Relaxed structures from a DFT study of these cases:
- the reaction BuSH → SBu* + H* (by S-H scission, opening one of the surface's Si-N bonds; BuSH = butanethiol) on β-Si3N4(0001) with 6.0 OH and 6.0 NH per nm²
- the reaction OH* + BuSH → SBu* + H2O (BuSH = butanethiol) on β-Si3N4(0001) with 6.0 OH and 6.0 NH per nm²
- butanethiol adsorbed on β-Si3N4(0001) with 6.0 OH and 6.0 NH per nm²

They can include metastable forms and reference structures, such as a clean host or a free molecule. Learned potentials proposed many of the starting structures, and made any amorphous part.

A slab (C4H44N60O8SSi45), relaxed in r2SCAN+rVV10 with the first 60 atoms held:
162
Lattice="13.1581 0 0 -6.5791 11.3953 0 0 0 30" pbc="T T F"
H 10.907 0.976 6
H 6.859 1.361 6
H 1.971 1.461 6
H 4.328 4.775 6
H 0.28 5.159 6
H 8.55 5.26 6
H -2.251 8.573 6
H 6.859 8.958 6
H 1.971 9.058 6
H 4.546 1.866 6.36
H -0.657 2.727 6.36
H 9.268 3.005 6.359
H -2.033 5.664 6.36
H 5.922 6.525 6.36
H 2.69 6.803 6.359
H 4.546 9.463 6.36
H -0.657 10.323 6.36
H -3.89 10.602 6.359
N 8.772 0 7.197
Si 10.487 0.212 7.197
Si 7.731 1.378 7.197
Si 1.52 2.207 7.197
N -0.203 2.392 7.197
N 4.609 2.426 7.197
N 8.752 2.779 7.197
N 2.193 3.798 7.197
Si 3.908 4.011 7.197
Si 1.152 5.177 7.197
Si 8.099 6.006 7.197
N -1.97 6.225 7.197
N 6.376 6.19 7.197
N 2.173 6.577 7.197
N -4.386 7.597 7.197
Si -2.672 7.809 7.197
Si 7.731 8.975 7.197
Si 1.52 9.804 7.197
N -0.203 9.989 7.197
N 4.609 10.023 7.197
N -4.406 10.375 7.197
N 4.386 0 8.649
N 10.985 1.02 8.649
N 1.97 1.372 8.649
N 6.782 1.406 8.649
Si 5.059 1.591 8.649
Si -1.152 2.42 8.649
Si 9.251 3.586 8.649
N -2.193 3.798 8.649
N 4.406 4.818 8.649
N 0.203 5.205 8.649
N 8.549 5.171 8.649
Si -1.52 5.39 8.649
Si 5.427 6.218 8.649
Si 2.672 7.384 8.649
N 4.386 7.597 8.649
N -2.173 8.617 8.649
N 1.97 8.969 8.649
N 6.782 9.003 8.649
Si 5.059 9.188 8.649
Si -1.152 10.017 8.649
Si -3.908 11.183 8.649
Si 10.492 0.197 10.098
Si 7.742 1.388 10.094
Si 1.508 2.206 10.114
N -0.219 2.392 10.1
N 4.612 2.41 10.098
N 8.764 2.789 10.096
N 2.192 3.797 10.124
Si 3.911 3.998 10.095
Si 1.159 5.189 10.099
Si 8.083 6.009 10.098
N -1.966 6.207 10.098
N 6.358 6.196 10.099
N 2.187 6.588 10.099
N -4.383 7.597 10.118
Si -2.663 7.795 10.099
Si 7.74 8.986 10.098
Si 1.502 9.804 10.099
N -0.223 9.996 10.101
N 4.615 10.006 10.101
N -4.4 10.394 10.098
N 2.192 11.392 10.118
N 10.987 0.998 11.548
N 6.801 1.428 11.546
N 4.417 4.796 11.543
N 0.218 5.23 11.55
N 8.51 5.168 11.548
N 6.797 8.997 11.543
N 1.947 1.379 11.587
Si 5.081 1.584 11.553
Si -1.177 2.411 11.554
Si 9.24 3.605 11.557
N 10.956 3.804 11.649
Si -1.503 5.39 11.563
Si 5.414 6.208 11.561
Si 2.664 7.402 11.564
N -2.155 8.584 11.551
N 1.939 8.97 11.55
Si 5.082 9.183 11.564
Si -1.168 9.999 11.566
Si -3.917 11.194 11.568
N 4.386 0.003 11.664
N 4.383 7.598 11.664
N -4.387 10.277 12.914
Si 10.473 0.221 13.016
Si 7.737 1.356 13.007
N -0.19 2.461 12.951
N 4.571 2.454 12.955
N 8.761 2.731 12.965
Si 3.885 4.028 13.004
Si 1.147 5.154 13.018
Si 8.109 6.002 13.021
N -2.014 6.243 12.969
N 6.403 6.213 12.974
N 2.179 6.526 12.967
Si -2.698 7.823 13.021
Si 7.734 8.942 13.008
Si 1.538 9.812 13.017
N -0.166 10.018 12.969
N 4.575 10.048 12.962
Si 1.501 2.215 13.057
N 2.196 3.795 13.142
N 8.767 7.575 13.147
N 2.193 11.394 13.143
H 9.534 2.639 13.624
H -0.523 3.135 13.638
H -2.477 5.621 13.631
H 2.944 6.443 13.635
H 6.108 6.941 13.626
H -0.478 10.722 13.637
H 4.192 1.821 13.652
H 4.165 9.428 13.658
H -3.794 10.39 13.727
H 8.444 4.21 14.231
H 5.268 5.224 14.199
H -0.558 5.765 14.241
O 10.904 1.085 14.333
O 6.756 1.335 14.316
H 11.839 1.332 14.347
H 6.069 2.017 14.258
O 4.36 4.888 14.309
O 0.172 5.13 14.325
O 8.622 5.161 14.322
H 1.86 8.035 14.254
O -2.226 8.668 14.335
O 6.772 8.898 14.328
H -1.307 8.97 14.257
O 2.053 8.984 14.325
H 6.132 9.623 14.349
H 3.822 0.42 14.903
S 1.499 1.2 14.936
C 3.145 0.838 15.659
H 4.046 2.805 15.707
H 2.939 0.014 16.347
C 3.783 2 16.402
H 5.689 0.996 16.532
H 6.117 3.418 16.979
H 3.042 2.435 17.08
C 5.019 1.562 17.185
C 5.77 2.749 17.77
H 4.713 0.879 17.983
H 6.644 2.427 18.338
H 5.131 3.332 18.437

A slab (C4H44N60O8SSi45), relaxed in r2SCAN+rVV10 with the first 60 atoms held:
162
Lattice="13.1581 0 0 -6.5791 11.3953 0 0 0 30" pbc="T T F"
H 10.907 0.976 6
H 6.859 1.361 6
H 1.971 1.461 6
H 4.328 4.775 6
H 0.28 5.159 6
H 8.55 5.26 6
H -2.251 8.573 6
H 6.859 8.958 6
H 1.971 9.058 6
H 4.546 1.866 6.36
H -0.657 2.727 6.36
H 9.268 3.005 6.359
H -2.033 5.664 6.36
H 5.922 6.525 6.36
H 2.69 6.803 6.359
H 4.546 9.463 6.36
H -0.657 10.323 6.36
H -3.89 10.602 6.359
N 8.772 0 7.197
Si 10.487 0.212 7.197
Si 7.731 1.378 7.197
Si 1.52 2.207 7.197
N -0.203 2.392 7.197
N 4.609 2.426 7.197
N 8.752 2.779 7.197
N 2.193 3.798 7.197
Si 3.908 4.011 7.197
Si 1.152 5.177 7.197
Si 8.099 6.006 7.197
N -1.97 6.225 7.197
N 6.376 6.19 7.197
N 2.173 6.577 7.197
N -4.386 7.597 7.197
Si -2.672 7.809 7.197
Si 7.731 8.975 7.197
Si 1.52 9.804 7.197
N -0.203 9.989 7.197
N 4.609 10.023 7.197
N -4.406 10.375 7.197
N 4.386 0 8.649
N 10.985 1.02 8.649
N 1.97 1.372 8.649
N 6.782 1.406 8.649
Si 5.059 1.591 8.649
Si -1.152 2.42 8.649
Si 9.251 3.586 8.649
N -2.193 3.798 8.649
N 4.406 4.818 8.649
N 0.203 5.205 8.649
N 8.549 5.171 8.649
Si -1.52 5.39 8.649
Si 5.427 6.218 8.649
Si 2.672 7.384 8.649
N 4.386 7.597 8.649
N -2.173 8.617 8.649
N 1.97 8.969 8.649
N 6.782 9.003 8.649
Si 5.059 9.188 8.649
Si -1.152 10.017 8.649
Si -3.908 11.183 8.649
Si 10.491 0.197 10.098
Si 7.741 1.389 10.097
Si 1.506 2.207 10.108
N -0.219 2.394 10.099
N 4.613 2.41 10.099
N 8.765 2.79 10.098
N 2.192 3.798 10.124
Si 3.913 3.997 10.096
Si 1.16 5.19 10.097
Si 8.084 6.008 10.098
N -1.968 6.207 10.098
N 6.357 6.194 10.1
N 2.186 6.589 10.099
N -4.384 7.596 10.118
Si -2.665 7.797 10.1
Si 7.74 8.986 10.098
Si 1.503 9.805 10.098
N -0.222 9.994 10.101
N 4.615 10.006 10.1
N -4.397 10.391 10.098
N 2.193 11.394 10.118
N 10.99 0.997 11.548
N 6.802 1.428 11.548
N 4.412 4.798 11.546
N 0.216 5.231 11.547
N 8.515 5.171 11.549
N 1.941 8.973 11.55
N 6.798 9.005 11.545
N 1.945 1.375 11.574
Si 5.082 1.587 11.56
Si -1.173 2.407 11.555
Si 9.24 3.604 11.561
Si -1.506 5.388 11.561
Si 5.414 6.207 11.563
Si 2.666 7.405 11.561
N -2.159 8.588 11.551
Si 5.083 9.184 11.564
Si -1.166 10.002 11.566
Si -3.912 11.193 11.566
N 4.387 0.003 11.658
N 10.96 3.801 11.655
N 4.385 7.598 11.663
N -4.408 10.308 12.933
Si 10.473 0.221 13.016
Si 7.732 1.357 13.016
Si 1.518 2.206 13.042
N -0.179 2.441 12.955
N 4.577 2.452 12.962
N 8.761 2.731 12.968
Si 3.889 4.02 13.005
Si 1.149 5.161 13.009
Si 8.111 6.009 13.019
N -2.016 6.241 12.969
N 6.405 6.211 12.975
N 2.181 6.529 12.965
Si -2.695 7.824 13.022
Si 7.731 8.951 13.013
Si 1.537 9.815 13.018
N -0.166 10.018 12.97
N 4.573 10.047 12.963
N 8.774 0 13.146
N 2.187 3.797 13.144
N 8.768 7.586 13.143
H 4.125 1.825 13.634
H 9.533 2.639 13.628
H -0.507 3.134 13.624
H -2.49 5.621 13.626
H 2.951 6.439 13.628
H 6.105 6.932 13.632
H 4.145 9.425 13.648
H -0.48 10.72 13.64
H -3.767 10.381 13.717
H 6.024 1.963 14.242
H 8.447 4.224 14.238
H -0.566 5.772 14.22
H 1.865 8.034 14.244
O 10.927 1.084 14.327
O 6.752 1.325 14.321
H 11.859 1.345 14.295
O 4.334 4.88 14.322
O 0.172 5.144 14.319
H 5.25 5.197 14.253
O 8.634 5.173 14.32
O -2.226 8.665 14.336
O 6.762 8.895 14.326
H -1.312 8.982 14.262
O 2.058 8.982 14.322
H 6.097 9.597 14.328
S 2.079 1.151 14.831
H 2.45 3.41 15.651
H -0.046 3.042 15.771
C 2.013 2.506 16.076
C 0.61 2.76 16.599
H 2.67 2.159 16.876
H 0.203 1.839 17.028
H 1.028 4.78 17.186
H -1.458 4.506 17.267
C 0.585 3.883 17.63
C -0.829 4.19 18.104
H 1.216 3.61 18.483
H -1.294 3.311 18.554
H -0.837 4.99 18.845

A slab (H36N60O9Si45), relaxed in r2SCAN+rVV10 with the first 60 atoms held:
150
Lattice="13.1581 0 0 -6.5791 11.3953 0 0 0 30" pbc="T T F"
H 10.907 0.976 6
H 6.859 1.361 6
H 1.971 1.461 6
H 4.328 4.775 6
H 0.28 5.159 6
H 8.55 5.26 6
H -2.251 8.573 6
H 6.859 8.958 6
H 1.971 9.058 6
H 4.546 1.866 6.36
H -0.657 2.727 6.36
H 9.268 3.005 6.359
H -2.033 5.664 6.36
H 5.922 6.525 6.36
H 2.69 6.803 6.359
H 4.546 9.463 6.36
H -0.657 10.323 6.36
H -3.89 10.602 6.359
N 8.772 0 7.197
Si 10.487 0.212 7.197
Si 7.731 1.378 7.197
Si 1.52 2.207 7.197
N -0.203 2.392 7.197
N 4.609 2.426 7.197
N 8.752 2.779 7.197
N 2.193 3.798 7.197
Si 3.908 4.011 7.197
Si 1.152 5.177 7.197
Si 8.099 6.006 7.197
N -1.97 6.225 7.197
N 6.376 6.19 7.197
N 2.173 6.577 7.197
N -4.386 7.597 7.197
Si -2.672 7.809 7.197
Si 7.731 8.975 7.197
Si 1.52 9.804 7.197
N -0.203 9.989 7.197
N 4.609 10.023 7.197
N -4.406 10.375 7.197
N 4.386 0 8.649
N 10.985 1.02 8.649
N 1.97 1.372 8.649
N 6.782 1.406 8.649
Si 5.059 1.591 8.649
Si -1.152 2.42 8.649
Si 9.251 3.586 8.649
N -2.193 3.798 8.649
N 4.406 4.818 8.649
N 0.203 5.205 8.649
N 8.549 5.171 8.649
Si -1.52 5.39 8.649
Si 5.427 6.218 8.649
Si 2.672 7.384 8.649
N 4.386 7.597 8.649
N -2.173 8.617 8.649
N 1.97 8.969 8.649
N 6.782 9.003 8.649
Si 5.059 9.188 8.649
Si -1.152 10.017 8.649
Si -3.908 11.183 8.649
N 8.772 0 10.12
Si 10.493 0.197 10.098
Si 7.741 1.391 10.097
Si 1.509 2.212 10.099
N -0.218 2.395 10.102
N 4.613 2.412 10.097
N 8.768 2.79 10.099
N 2.192 3.802 10.121
Si 3.913 3.999 10.096
Si 1.159 5.192 10.098
Si 8.084 6.007 10.098
N -1.966 6.207 10.099
N 6.358 6.192 10.099
N 2.185 6.592 10.101
N -4.384 7.595 10.116
Si -2.665 7.797 10.101
Si 7.738 8.982 10.098
Si 1.501 9.807 10.098
N -0.224 9.995 10.102
N 4.614 10.005 10.1
N -4.399 10.39 10.101
N 10.996 0.995 11.549
N 6.8 1.43 11.547
N 4.413 4.797 11.547
N 0.217 5.23 11.549
N 8.52 5.17 11.548
N 6.793 8.989 11.54
N 1.961 1.389 11.556
Si 5.079 1.587 11.556
Si -1.164 2.404 11.563
Si 9.245 3.603 11.563
Si -1.506 5.391 11.565
Si 5.416 6.207 11.563
Si 2.663 7.408 11.563
N -2.166 8.593 11.552
N 1.94 8.976 11.55
Si 5.08 9.181 11.562
Si -1.172 10.004 11.567
Si -3.92 11.195 11.568
N 4.382 0.005 11.659
N -2.191 3.798 11.665
N 4.382 7.596 11.664
N -4.45 10.329 12.931
Si 10.47 0.219 13.015
Si 7.731 1.359 13.015
Si 1.539 2.223 13.005
N -0.164 2.42 12.974
N 4.57 2.452 12.962
N 8.76 2.732 12.968
Si 3.89 4.027 13.009
Si 1.146 5.169 13.013
Si 8.114 6.011 13.017
N -2.018 6.249 12.967
N 6.407 6.206 12.974
N 2.173 6.541 12.972
Si -2.698 7.834 13.027
Si 7.726 8.952 13.012
Si 1.533 9.817 13.018
N -0.168 10.019 12.968
N 4.568 10.041 12.963
N 8.772 0.002 13.147
N 2.189 3.81 13.147
N 8.765 7.59 13.141
H 4.117 1.816 13.615
H 9.531 2.638 13.629
H -0.469 3.149 13.62
H -2.484 5.629 13.629
H 2.942 6.45 13.635
H 6.11 6.929 13.631
H 4.124 9.419 13.638
H -0.488 10.712 13.644
H -3.995 10.598 13.795
H 11.854 1.394 14.226
H 6.026 1.979 14.228
H 8.448 4.229 14.243
H 5.259 5.201 14.248
H -0.568 5.751 14.243
O 10.936 1.089 14.316
O 6.746 1.333 14.317
O 2.085 1.36 14.301
O 4.344 4.881 14.325
O 0.166 5.119 14.319
O 8.637 5.178 14.32
H 1.86 8.042 14.254
O -2.223 8.658 14.347
O 6.752 8.899 14.323
H -1.307 8.965 14.279
O 2.055 8.989 14.324
H 6.058 9.574 14.288
H 2.103 1.86 15.122

A slab (C4H46N60O9SSi45), relaxed in r2SCAN+rVV10 with the first 60 atoms held:
165
Lattice="13.1581 0 0 -6.5791 11.3953 0 0 0 30" pbc="T T F"
H 10.907 0.976 6
H 6.859 1.361 6
H 1.971 1.461 6
H 4.328 4.775 6
H 0.28 5.159 6
H 8.55 5.26 6
H -2.251 8.573 6
H 6.859 8.958 6
H 1.971 9.058 6
H 4.546 1.866 6.36
H -0.657 2.727 6.36
H 9.268 3.005 6.359
H -2.033 5.664 6.36
H 5.922 6.525 6.36
H 2.69 6.803 6.359
H 4.546 9.463 6.36
H -0.657 10.323 6.36
H -3.89 10.602 6.359
N 8.772 0 7.197
Si 10.487 0.212 7.197
Si 7.731 1.378 7.197
Si 1.52 2.207 7.197
N -0.203 2.392 7.197
N 4.609 2.426 7.197
N 8.752 2.779 7.197
N 2.193 3.798 7.197
Si 3.908 4.011 7.197
Si 1.152 5.177 7.197
Si 8.099 6.006 7.197
N -1.97 6.225 7.197
N 6.376 6.19 7.197
N 2.173 6.577 7.197
N -4.386 7.597 7.197
Si -2.672 7.809 7.197
Si 7.731 8.975 7.197
Si 1.52 9.804 7.197
N -0.203 9.989 7.197
N 4.609 10.023 7.197
N -4.406 10.375 7.197
N 4.386 0 8.649
N 10.985 1.02 8.649
N 1.97 1.372 8.649
N 6.782 1.406 8.649
Si 5.059 1.591 8.649
Si -1.152 2.42 8.649
Si 9.251 3.586 8.649
N -2.193 3.798 8.649
N 4.406 4.818 8.649
N 0.203 5.205 8.649
N 8.549 5.171 8.649
Si -1.52 5.39 8.649
Si 5.427 6.218 8.649
Si 2.672 7.384 8.649
N 4.386 7.597 8.649
N -2.173 8.617 8.649
N 1.97 8.969 8.649
N 6.782 9.003 8.649
Si 5.059 9.188 8.649
Si -1.152 10.017 8.649
Si -3.908 11.183 8.649
N 8.779 0.007 10.11
Si 10.5 0.207 10.105
Si 7.744 1.391 10.092
N -0.23 2.401 10.101
N 4.605 2.409 10.093
N 8.763 2.791 10.095
Si 3.908 3.996 10.106
Si 1.161 5.182 10.105
Si 8.083 6.006 10.097
N -1.965 6.21 10.096
N 6.36 6.2 10.094
N 2.192 6.581 10.093
N -4.384 7.591 10.128
Si -2.662 7.796 10.097
Si 7.742 8.979 10.089
Si 1.508 9.818 10.088
N -0.216 9.997 10.093
N 4.619 10.012 10.099
N -4.367 10.355 10.08
Si 1.487 2.179 10.162
N 2.188 3.777 10.189
N 6.803 1.431 11.538
Si 5.086 1.59 11.547
N 4.413 4.811 11.549
N 8.506 5.169 11.547
Si 2.663 7.425 11.541
N 1.939 8.988 11.534
N 6.803 9.025 11.544
Si -3.882 11.143 11.547
N 4.401 0.001 11.637
N 11.002 1 11.563
N 1.845 1.251 11.618
Si -1.187 2.443 11.558
Si 9.233 3.606 11.555
N 10.942 3.821 11.635
N 0.225 5.262 11.553
Si -1.498 5.393 11.558
Si 5.415 6.218 11.552
N 4.386 7.605 11.644
N -2.143 8.578 11.551
Si 5.077 9.19 11.56
Si -1.156 9.998 11.555
N 4.588 2.456 12.935
N -0.144 2.619 12.886
N 6.423 6.242 12.945
N -4.301 10.228 12.927
Si 10.468 0.215 13.026
Si 7.729 1.361 13.006
N 8.759 2.735 12.966
Si 3.967 4.046 13.037
Si 1.148 5.218 13.023
Si 8.115 5.998 13.017
N -2.008 6.231 12.973
N 2.158 6.609 12.958
Si -2.673 7.809 13.02
Si 7.76 8.914 12.986
Si 1.527 9.823 13.003
N -0.176 10.017 12.969
N 4.52 10.001 12.978
N 8.763 0.002 13.115
Si 1.092 1.491 13.185
N -4.368 7.564 13.163
N 2.277 3.962 13.349
H 4.084 1.843 13.582
H 9.539 2.63 13.616
H -2.48 5.606 13.625
H 2.943 6.486 13.596
H 6.086 6.896 13.647
H 3.956 9.38 13.56
H -3.556 10.188 13.616
H -0.476 10.741 13.622
O 0.103 0.27 13.701
H -0.498 3.167 13.66
H 5.907 9.418 14.061
H 5.995 1.937 14.21
H 8.445 4.197 14.212
H 1.867 8.051 14.222
H -1.293 8.99 14.238
H -6.065 10.926 14.159
O 10.833 1.1 14.349
O 6.741 1.32 14.305
H 2.16 3.763 14.345
H 5.457 5.081 14.298
O 0.19 5.204 14.346
O 8.603 5.15 14.322
H -0.564 5.809 14.257
O -2.202 8.66 14.333
O 2.048 9.002 14.315
O 6.752 8.966 14.283
O 4.522 4.844 14.354
H 11.795 1.089 14.476
S 2.336 1.62 14.971
H -4.715 10.683 15.493
C 1.918 0.215 16.066
H -0.186 0.632 16.261
H 2.802 0.128 16.703
C 0.671 0.425 16.908
H 6.832 9.725 17.116
H 0.803 1.311 17.538
C 6.942 10.598 17.767
H 4.817 10.98 17.957
H -5.363 10.388 18.422
C 5.68 10.787 18.598
H 5.461 9.903 19.197
H 12.361 0.24 19.279

A slab (C4H46N60O9SSi45), relaxed in r2SCAN+rVV10 with the first 60 atoms held:
165
Lattice="13.1581 0 0 -6.5791 11.3953 0 0 0 30" pbc="T T F"
H 10.907 0.976 6
H 6.859 1.361 6
H 1.971 1.461 6
H 4.328 4.775 6
H 0.28 5.159 6
H 8.55 5.26 6
H -2.251 8.573 6
H 6.859 8.958 6
H 1.971 9.058 6
H 4.546 1.866 6.36
H -0.657 2.727 6.36
H 9.268 3.005 6.359
H -2.033 5.664 6.36
H 5.922 6.525 6.36
H 2.69 6.803 6.359
H 4.546 9.463 6.36
H -0.657 10.323 6.36
H -3.89 10.602 6.359
N 8.772 0 7.197
Si 10.487 0.212 7.197
Si 7.731 1.378 7.197
Si 1.52 2.207 7.197
N -0.203 2.392 7.197
N 4.609 2.426 7.197
N 8.752 2.779 7.197
N 2.193 3.798 7.197
Si 3.908 4.011 7.197
Si 1.152 5.177 7.197
Si 8.099 6.006 7.197
N -1.97 6.225 7.197
N 6.376 6.19 7.197
N 2.173 6.577 7.197
N -4.386 7.597 7.197
Si -2.672 7.809 7.197
Si 7.731 8.975 7.197
Si 1.52 9.804 7.197
N -0.203 9.989 7.197
N 4.609 10.023 7.197
N -4.406 10.375 7.197
N 4.386 0 8.649
N 10.985 1.02 8.649
N 1.97 1.372 8.649
N 6.782 1.406 8.649
Si 5.059 1.591 8.649
Si -1.152 2.42 8.649
Si 9.251 3.586 8.649
N -2.193 3.798 8.649
N 4.406 4.818 8.649
N 0.203 5.205 8.649
N 8.549 5.171 8.649
Si -1.52 5.39 8.649
Si 5.427 6.218 8.649
Si 2.672 7.384 8.649
N 4.386 7.597 8.649
N -2.173 8.617 8.649
N 1.97 8.969 8.649
N 6.782 9.003 8.649
Si 5.059 9.188 8.649
Si -1.152 10.017 8.649
Si -3.908 11.183 8.649
N 8.772 0 10.122
Si 10.494 0.195 10.099
Si 7.741 1.392 10.097
Si 1.503 2.207 10.096
N -0.222 2.393 10.101
N 4.612 2.412 10.101
N 8.766 2.792 10.099
N 2.189 3.796 10.119
Si 3.908 4 10.1
Si 1.159 5.188 10.097
Si 8.089 6.01 10.097
N -1.961 6.209 10.1
N 6.361 6.191 10.1
N 2.182 6.589 10.098
N -4.385 7.6 10.116
Si -2.665 7.796 10.098
Si 7.738 8.987 10.102
Si 1.505 9.806 10.099
N -0.221 9.998 10.1
N 4.613 10.003 10.102
N -4.392 10.387 10.098
N 1.941 1.369 11.547
N 6.798 1.432 11.547
N 0.219 5.221 11.549
N 8.561 5.19 11.538
N -2.158 8.593 11.549
N 10.993 0.99 11.551
Si 5.078 1.591 11.563
Si -1.168 2.4 11.563
Si 9.249 3.611 11.559
N 4.394 4.802 11.554
Si -1.502 5.385 11.563
Si 5.421 6.2 11.568
Si 2.665 7.402 11.561
N 1.938 8.972 11.551
N 6.799 9.023 11.554
Si 5.079 9.176 11.568
Si -1.164 10.004 11.562
Si -3.914 11.193 11.563
N 4.385 0.004 11.666
N -2.188 3.796 11.662
N 4.382 7.591 11.656
N 6.439 6.178 12.927
Si 10.468 0.217 13.019
Si 7.735 1.365 13.01
Si 1.527 2.21 13.005
N -0.174 2.409 12.972
N 4.566 2.447 12.979
N 8.762 2.735 12.961
Si 3.89 4.032 13.016
Si 1.15 5.152 13.013
Si 8.12 6.014 13.011
N -2 6.243 12.974
N 2.172 6.53 12.968
Si -2.684 7.819 13.016
Si 7.721 8.941 13.03
Si 1.536 9.815 13.018
N -0.168 10.024 12.97
N 4.563 10.037 12.969
N -4.4 10.323 12.969
N 2.186 3.785 13.143
N -4.377 7.595 13.143
N 8.769 0.002 13.153
H 4.069 1.818 13.61
H 9.528 2.656 13.629
H -0.475 3.128 13.63
H -2.475 5.624 13.631
H 2.949 6.441 13.622
H 4.125 9.414 13.645
H -3.622 10.216 13.621
H -0.472 10.743 13.626
H 5.956 6.341 13.802
H 1.885 0.411 14.205
H 5.991 1.97 14.152
H 1.863 8.031 14.242
H -1.305 9.003 14.227
O 10.925 1.084 14.325
O 2.052 1.367 14.31
O 6.733 1.353 14.3
H 11.842 1.393 14.25
H 8.422 4.249 14.265
O 4.359 4.948 14.287
O 0.177 5.107 14.324
O 8.646 5.191 14.321
H -0.551 5.747 14.257
O -2.221 8.691 14.316
O 2.048 8.981 14.324
H 6.046 9.584 14.28
O 6.776 8.952 14.353
H 4.012 4.626 15.154
H 2.841 2.555 16.016
H 4.595 0.773 16.075
H -0.551 10.099 16.182
H 5.683 2.977 16.348
H 7.023 0.892 16.823
S 3.367 3.445 16.881
C 4.9 1.099 17.078
C 4.984 2.615 17.105
C -0.362 10.339 17.231
C 6.234 0.451 17.438
H 0.593 9.887 17.502
H 4.117 0.759 17.763
H -1.146 9.861 17.822
H 5.343 2.965 18.075
H 6.473 0.684 18.481
